Relaxed surfaces of AlMn3 (I4/mmm)

Miller indices refer to the conventional cell with roughly a = 3.8 Å, c = 7.3 Å. A slab's termination, or an adsorbate's site, needn't be the most stable one. Unless it was free, the lattice is the bulk crystal's, which may come from another functional.

A (112) slab (4 Al and 12 Mn atoms, net moment 12.3 μB), relaxed in r2SCAN:
16
Lattice="4.5364 0 0 0 5.4305 0 0 0 20.8055" pbc="T T F"
Al 1.671 2.715 7.031
Mn 1.696 0 7.13
Mn 3.948 1.358 7.056
Mn 3.948 4.072 7.056
Al 0.001 0 9.311
Mn 2.271 1.368 9.321
Mn 0.028 2.715 9.289
Mn 2.271 4.063 9.321
Mn 2.884 0 11.517
Mn 0.64 1.348 11.485
Al 2.91 2.715 11.495
Mn 0.64 4.083 11.485
Mn 3.5 1.357 13.749
Mn 1.216 2.715 13.676
Mn 3.5 4.074 13.749
Al 1.241 0 13.774

A (112) slab with H added as an adsorbate (8 Al, 1 H and 24 Mn atoms, net moment 23.8 μB), relaxed in r2SCAN with the first 16 atoms held:
33
Lattice="4.5364 5.4305 0 -4.5364 5.4305 0 0 0 20.8055" pbc="T T F"
Mn -0.589 1.358 5.806
Al 1.671 2.715 5.781
Mn -0.589 4.072 5.806
Mn -0.589 6.789 5.806
Al 1.671 8.146 5.781
Mn -0.589 9.502 5.806
Mn -2.841 5.43 5.88
Mn 1.696 5.43 5.88
Mn 0.028 2.715 8.039
Mn 0.028 8.146 8.039
Mn -2.266 4.063 8.071
Mn 2.271 4.063 8.071
Al -4.535 5.43 8.061
Al 0.001 5.43 8.061
Mn -2.266 6.798 8.071
Mn 2.271 6.798 8.071
Mn 0.665 1.351 10.241
Al -1.613 2.715 10.226
Mn 0.665 4.079 10.241
Mn 0.643 6.781 10.227
Al -1.614 8.146 10.249
Mn 0.643 9.51 10.227
Mn -1.635 5.424 10.269
Mn 2.902 5.437 10.269
Mn -1.014 1.359 12.443
Mn -1.014 4.072 12.443
Mn 1.235 8.146 12.41
Mn 1.255 2.715 12.47
Al -3.262 5.417 12.498
Al 1.274 5.444 12.498
Mn -1.003 6.78 12.512
Mn -1.003 9.511 12.512
H -0.472 2.715 13.475

A (112) slab with H added as an adsorbate (8 Al, 1 H and 24 Mn atoms, net moment 23.6 μB), relaxed in r2SCAN with the first 16 atoms held:
33
Lattice="4.5364 5.4305 0 -4.5364 5.4305 0 0 0 20.8055" pbc="T T F"
Mn -0.589 1.358 5.806
Al 1.671 2.715 5.781
Mn -0.589 4.072 5.806
Mn -0.589 6.789 5.806
Al 1.671 8.146 5.781
Mn -0.589 9.502 5.806
Mn -2.841 5.43 5.88
Mn 1.696 5.43 5.88
Mn 0.028 2.715 8.039
Mn 0.028 8.146 8.039
Mn -2.266 4.063 8.071
Mn 2.271 4.063 8.071
Al -4.535 5.43 8.061
Al 0.001 5.43 8.061
Mn -2.266 6.798 8.071
Mn 2.271 6.798 8.071
Mn 0.646 1.352 10.236
Al -1.625 2.715 10.219
Mn 0.646 4.079 10.236
Mn 0.645 6.781 10.246
Al -1.62 8.146 10.246
Mn 0.645 9.51 10.246
Mn -1.643 5.431 10.262
Mn 2.893 5.43 10.262
Mn -1.041 1.365 12.428
Mn 1.236 2.715 12.426
Mn -1.041 4.065 12.428
Al -3.294 5.442 12.506
Al 1.243 5.419 12.506
Mn -1.027 6.785 12.501
Mn 1.248 8.146 12.484
Mn -1.027 9.506 12.501
H -1.497 2.715 13.508

A (112) slab with N added as an adsorbate (8 Al, 24 Mn and 1 N atoms, net moment 24 μB), relaxed in r2SCAN with the first 16 atoms held:
33
Lattice="4.5364 5.4305 0 -4.5364 5.4305 0 0 0 20.8055" pbc="T T F"
Mn -0.589 1.358 5.806
Al 1.671 2.715 5.781
Mn -0.589 4.072 5.806
Mn -0.589 6.789 5.806
Al 1.671 8.146 5.781
Mn -0.589 9.502 5.806
Mn -2.841 5.43 5.88
Mn 1.696 5.43 5.88
Mn 0.028 2.715 8.039
Mn 0.028 8.146 8.039
Mn -2.266 4.063 8.071
Mn 2.271 4.063 8.071
Al -4.535 5.43 8.061
Al 0.001 5.43 8.061
Mn -2.266 6.798 8.071
Mn 2.271 6.798 8.071
Al -1.623 2.715 10.249
Mn 0.637 6.784 10.213
Mn 0.637 9.508 10.213
Mn 0.654 1.355 10.255
Mn 0.654 4.076 10.255
Mn -1.631 5.421 10.266
Mn 2.906 5.44 10.266
Al -1.618 8.146 10.26
Mn 1.175 8.146 12.383
Mn -1.056 1.375 12.538
Mn 1.27 2.715 12.454
Mn -1.056 4.056 12.538
Al -3.285 5.408 12.478
Al 1.251 5.453 12.478
Mn -1.044 6.772 12.489
Mn -1.044 9.519 12.489
N -0.188 2.716 13.461

A (112) slab (8 Al and 24 Mn atoms, net moment 24.7 μB), relaxed in r2SCAN with the first 16 atoms held:
32
Lattice="4.5364 5.4305 0 -4.5364 5.4305 0 0 0 20.8055" pbc="T T F"
Mn -0.589 1.358 5.806
Al 1.671 2.715 5.781
Mn -0.589 4.072 5.806
Mn -0.589 6.789 5.806
Al 1.671 8.146 5.781
Mn -0.589 9.502 5.806
Mn -2.841 5.43 5.88
Mn 1.696 5.43 5.88
Mn 0.028 2.715 8.039
Mn 0.028 8.146 8.039
Mn -2.266 4.063 8.071
Mn 2.271 4.063 8.071
Al -4.535 5.43 8.061
Al 0.001 5.43 8.061
Mn -2.266 6.798 8.071
Mn 2.271 6.798 8.071
Mn 0.643 1.348 10.235
Al -1.624 2.715 10.247
Mn 0.643 4.083 10.235
Mn 0.644 6.779 10.235
Al -1.623 8.146 10.247
Mn 0.644 9.513 10.235
Mn -1.651 5.431 10.266
Mn 2.885 5.43 10.266
Mn 1.217 2.715 12.428
Mn 1.215 8.146 12.425
Mn -1.036 1.358 12.502
Mn -1.036 4.072 12.502
Al -3.295 5.43 12.523
Al 1.242 5.431 12.523
Mn -1.035 6.787 12.5
Mn -1.035 9.504 12.5
